Relaxed point defects in BaCN2 (Pa-3)

Each is one defect in a periodic cell, named by the atoms that it adds and removes. Nearby atoms may have rearranged, and its site needn't be the most stable one. Unless it was free, the lattice is the bulk crystal's, which may come from another functional.

One N vacancy (Ba16C16N31, charge +1), relaxed in r2SCAN+rVV10:
63
Lattice="6.6687 -6.6687 -6.6687 6.6687 6.6687 -6.6687 6.6687 -6.6687 6.6687" pbc="T T T"
C 10.011 -3.332 -9.997
Ba 13.344 -3.3 -10.005
N 10.715 -2.613 -9.278
N 7.404 -2.611 -7.361
N 14.068 -2.627 -7.37
N 9.302 0.729 -7.379
N 9.297 -5.887 -7.328
Ba 6.673 -6.663 -6.663
Ba 13.353 -6.657 -6.663
Ba 10.038 -3.27 -6.723
C 13.342 -3.334 -6.662
Ba 6.671 0.012 -6.656
C 10.012 0.018 -6.658
C 10.007 -6.628 -6.635
C 6.71 -3.325 -6.626
N 12.613 -4.041 -5.952
N 10.716 -7.369 -5.942
N 6.017 -4.04 -5.89
N 10.721 -0.696 -5.935
N 14.058 -7.389 -4.033
N 7.438 -7.318 -4.036
N 15.956 -4.041 -4.039
N 7.389 -0.733 -4.038
N 14.057 -0.728 -4.026
N 9.288 2.64 -4.042
C 9.779 -3.567 -3.562
Ba 13.394 -3.345 -3.363
C 10.01 -9.994 -3.326
Ba 13.351 -10.018 -3.316
Ba 10.063 -6.741 -3.307
C 13.351 -6.662 -3.326
Ba 16.678 -6.658 -3.342
C 6.7 -6.623 -3.325
C 3.339 -3.329 -3.331
Ba 6.614 -3.301 -3.272
Ba 3.341 0.007 -3.306
C 6.681 0.003 -3.335
C 13.323 -0.026 -3.32
Ba 9.972 0.069 -3.346
N 10.451 -2.879 -2.885
N 10.734 -9.29 -2.611
N 5.963 -5.928 -2.615
N 12.64 -5.933 -2.62
N 4.061 -2.616 -2.622
N 5.975 0.734 -2.631
N 12.588 0.675 -2.612
N 9.301 -5.946 -0.739
N 7.393 -2.61 -0.692
N 14.02 -2.609 -0.747
N 9.316 0.716 -0.72
Ba 10.033 -10.004 0.013
Ba 6.684 -6.664 0.016
C 10.002 -6.659 -0.006
Ba 3.324 -3.324 0.005
C 6.67 -3.323 0.019
C 13.319 -3.322 -0.018
C 10.021 -0.018 -0.018
Ba 9.994 -3.365 0.051
N 10.704 -7.37 0.723
N 5.95 -4.037 0.725
N 12.617 -4.035 0.711
N 10.728 -0.752 0.686
N 9.307 -4.05 2.622

One N vacancy (Ba16C16N31, charge -1), relaxed in r2SCAN+rVV10:
63
Lattice="6.6687 -6.6687 -6.6687 6.6687 6.6687 -6.6687 6.6687 -6.6687 6.6687" pbc="T T T"
Ba 13.376 -3.323 -9.982
Ba 10.063 0.046 -9.976
N 10.698 -2.619 -9.261
N 9.29 0.812 -7.393
N 14.011 -2.635 -7.338
N 7.424 4.078 -7.327
Ba 16.64 -3.37 -6.76
C 9.993 -6.605 -6.686
Ba 6.687 0.034 -6.66
C 10.017 0.093 -6.694
Ba 6.712 -6.642 -6.605
Ba 13.336 -6.638 -6.635
Ba 9.972 -3.286 -6.567
C 13.302 -3.335 -6.604
C 6.697 3.355 -6.636
N 10.745 -0.63 -6.006
N 5.963 2.631 -5.952
N 17.44 -7.372 -5.919
N 10.705 -7.288 -5.939
N 12.596 -4.039 -5.873
N 14.169 -7.484 -4.091
N 15.926 -4.013 -4.072
N 7.47 -7.407 -3.994
N 13.999 -0.732 -4.021
N 7.248 -0.56 -4.019
N 9.322 2.501 -3.99
C 9.613 -3.3 -3.724
C 13.473 -6.761 -3.368
Ba 6.769 -3.247 -3.429
C 6.755 -6.655 -3.32
Ba 10.075 -6.323 -3.293
C 16.664 -3.341 -3.337
Ba 9.957 -0.351 -3.335
C 13.287 -0.018 -3.3
C 6.552 0.121 -3.262
C 3.342 3.333 -3.332
C 10.007 3.307 -3.342
Ba 13.264 -3.362 -3.24
N 10.494 -3.323 -2.836
N 10.69 -9.22 -2.698
N 12.781 -6.037 -2.646
N 6.032 -5.91 -2.643
N 4.063 -2.67 -2.603
N 12.579 0.697 -2.581
N 5.85 0.806 -2.507
N 7.416 -2.571 -0.781
N 2.612 0.742 -0.769
N 14.041 -9.25 -0.706
N 9.29 0.638 -0.71
N 9.321 -5.98 -0.632
Ba 10.038 -3.331 -0.07
C 13.309 -9.974 -0.02
C 10.038 -6.727 0.044
Ba 6.691 -6.645 0.002
C 6.721 -3.284 -0.049
C 10.031 -0.03 0.02
Ba 3.379 -3.277 0.101
N 12.585 -10.699 0.671
N 10.752 -7.469 0.729
N 6.023 -3.994 0.686
N 9.323 -4.052 2.596
Ba 9.985 -6.692 3.318
Ba 6.652 -3.372 3.352

One N vacancy (Ba16C16N31, charge -3), loosely relaxed in r2SCAN+rVV10:
63
Lattice="6.6687 -6.6687 -6.6687 6.6687 6.6687 -6.6687 6.6687 -6.6687 6.6687" pbc="T T T"
Ba 9.997 -0.015 -9.963
N 12.592 0.725 -9.299
N 10.645 -2.629 -9.223
N 14.066 -2.553 -7.519
N 9.286 0.942 -7.408
N 7.558 -2.553 -7.291
N 7.398 4.084 -7.141
C 9.943 -6.44 -6.77
Ba 16.651 -3.461 -6.836
C 6.76 -3.284 -6.693
C 13.469 -3.285 -6.716
Ba 6.737 0.005 -6.653
C 9.987 0.181 -6.73
Ba 13.346 -6.658 -6.594
Ba 6.743 -6.62 -6.56
Ba 10.163 -3.312 -6.224
N 10.687 -0.587 -6.064
N 10.644 -7.079 -5.97
N 12.899 -4.017 -5.907
N 16.091 -4.083 -4.162
N 14.126 -7.604 -4.093
N 7.172 -0.462 -3.981
N 9.227 2.519 -3.957
N 7.498 -7.327 -3.947
C 13.466 -6.846 -3.368
C 9.358 -3.31 -3.384
Ba 6.78 -3.221 -3.396
C 10.014 3.273 -3.362
Ba 6.606 3.414 -3.432
C 6.724 -6.623 -3.288
Ba 10.063 -6.128 -3.302
N 10.693 -3.296 -3.268
C 16.633 -3.326 -3.347
Ba 9.959 -0.49 -3.344
C 13.341 -0.067 -3.303
Ba 13.274 -3.362 -3.209
C 6.531 0.227 -3.188
N 10.799 -9.305 -2.775
N 12.828 -6.08 -2.644
N 3.833 -2.568 -2.53
N 12.595 0.556 -2.54
N 5.864 0.921 -2.406
N 2.572 0.877 -0.883
N 9.319 0.489 -0.709
N 9.368 -6.053 -0.582
N 7.084 -2.608 -0.636
Ba 9.858 -3.321 -0.461
C 10.103 -6.822 0.044
Ba 6.696 -6.657 -0.019
C 10.07 -0.15 0.041
C 6.528 -3.387 0.138
C 13.249 -3.347 0.062
Ba 3.387 -3.159 0.159
N 12.604 -10.686 0.537
N 12.453 -4.11 0.622
N 10.83 -7.586 0.689
N 10.817 -0.805 0.778
N 5.937 -4.163 0.904
N 9.382 -3.998 2.48
N 7.439 -7.343 2.603
Ba 10.06 -6.618 3.233
C 10.013 -3.313 3.297
Ba 6.777 -3.485 3.483

One N vacancy (Ba16C16N31, charge -2, atomic moments summing to 0.4 μB), loosely relaxed in r2SCAN+rVV10:
63
Lattice="6.6687 -6.6687 -6.6687 6.6687 6.6687 -6.6687 6.6687 -6.6687 6.6687" pbc="T T T"
Ba 10.023 -0.014 -9.959
N 10.642 -2.648 -9.198
N 14.052 -2.572 -7.49
N 9.3 0.886 -7.385
N 7.523 -2.565 -7.277
N 7.423 4.076 -7.195
C 9.959 -6.498 -6.768
Ba 16.64 -3.43 -6.824
C 6.719 -3.285 -6.67
C 13.43 -3.3 -6.705
Ba 6.706 0.022 -6.66
C 9.991 0.129 -6.693
Ba 13.345 -6.654 -6.618
Ba 6.747 -6.612 -6.568
Ba 10.13 -3.35 -6.326
N 10.657 -7.144 -5.973
N 10.685 -0.632 -6.01
N 17.481 -7.442 -5.883
N 12.826 -4.03 -5.916
N 14.137 -7.539 -4.081
N 16.054 -4.069 -4.143
N 7.478 -7.38 -3.957
N 7.233 -0.516 -4.018
N 9.254 2.512 -3.938
C 13.457 -6.797 -3.36
C 9.43 -3.306 -3.37
Ba 6.73 -3.226 -3.376
C 10.012 3.301 -3.354
Ba 6.607 3.37 -3.416
C 6.732 -6.652 -3.292
Ba 10.069 -6.255 -3.337
C 16.652 -3.33 -3.348
Ba 9.963 -0.37 -3.312
C 13.324 -0.036 -3.295
Ba 13.435 -10.1 -3.212
Ba 13.324 -3.373 -3.238
N 10.717 -3.296 -3.239
C 6.564 0.167 -3.241
N 10.769 -9.243 -2.774
N 12.789 -6.052 -2.64
N 5.972 -5.936 -2.626
N 3.905 -2.59 -2.552
N 12.597 0.623 -2.543
N 5.879 0.854 -2.471
N 2.592 0.83 -0.876
N 9.324 0.534 -0.697
N 9.338 -5.998 -0.639
N 7.145 -2.618 -0.634
Ba 9.88 -3.277 -0.36
C 10.062 -6.762 0.01
Ba 6.683 -6.666 -0.002
C 13.278 -3.336 0.039
C 6.553 -3.382 0.131
Ba 3.383 -3.19 0.143
C 10.071 -0.108 0.053
N 12.568 -10.672 0.582
N 12.48 -4.081 0.619
N 10.777 -7.524 0.67
N 5.936 -4.143 0.889
N 9.382 -3.988 2.478
N 7.39 -7.359 2.62
Ba 10.038 -6.629 3.242
C 10.012 -3.317 3.309

One N vacancy (Ba16C16N31, atomic moments summing to 0.4 μB), relaxed in r2SCAN+rVV10:
63
Lattice="6.6687 -6.6687 -6.6687 6.6687 6.6687 -6.6687 6.6687 -6.6687 6.6687" pbc="T T T"
C 10.008 -3.336 -9.987
Ba 13.381 -3.311 -9.977
Ba 10.057 0.029 -10.005
N 10.714 -2.612 -9.272
N 9.289 -5.895 -7.358
N 7.382 -2.587 -7.371
N 9.286 0.775 -7.408
N 7.399 4.078 -7.371
N 14.03 -2.631 -7.332
Ba 13.34 -6.651 -6.65
C 6.672 -3.312 -6.664
Ba 16.672 -3.348 -6.724
Ba 6.683 0.03 -6.66
C 10.014 0.072 -6.696
C 6.687 3.362 -6.655
Ba 6.698 -6.651 -6.635
C 10.002 -6.612 -6.644
Ba 10.005 -3.262 -6.645
C 13.313 -3.339 -6.615
N 5.965 -4.039 -5.954
N 10.74 -0.635 -5.986
N 10.713 -7.331 -5.931
N 12.596 -4.048 -5.898
N 5.972 2.646 -5.943
N 14.139 -7.453 -4.079
N 15.959 -4.015 -4.062
N 7.47 -7.365 -4.016
N 14.01 -0.727 -4.014
N 7.284 -0.61 -4.023
N 9.335 2.523 -3.988
C 9.676 -3.287 -3.682
C 13.439 -6.733 -3.359
Ba 6.707 -3.262 -3.365
C 6.747 -6.637 -3.323
Ba 10.083 -6.458 -3.307
Ba 13.356 -3.368 -3.302
C 3.352 -3.334 -3.331
Ba 9.954 -0.193 -3.341
Ba 3.309 -0.024 -3.3
C 13.286 -0.019 -3.301
C 6.584 0.093 -3.286
N 10.521 -3.243 -2.804
N 10.678 -9.193 -2.68
N 12.738 -6.008 -2.642
N 6.021 -5.911 -2.631
N 4.08 -2.651 -2.599
N 12.561 0.687 -2.588
N 5.884 0.795 -2.547
N 7.431 -2.582 -0.756
N 9.331 -5.976 -0.671
N 9.295 0.684 -0.722
C 10.033 -6.703 0.044
Ba 6.692 -6.648 0.015
Ba 10.014 -3.358 0.026
C 6.721 -3.291 -0.03
C 10.021 -0.022 -0.013
Ba 3.363 -3.308 0.069
N 6.014 -3.999 0.697
N 10.75 -0.732 0.694
N 10.735 -7.426 0.759
N 9.303 -4.058 2.634
C 3.339 -3.337 3.336
Ba 6.644 -3.358 3.351
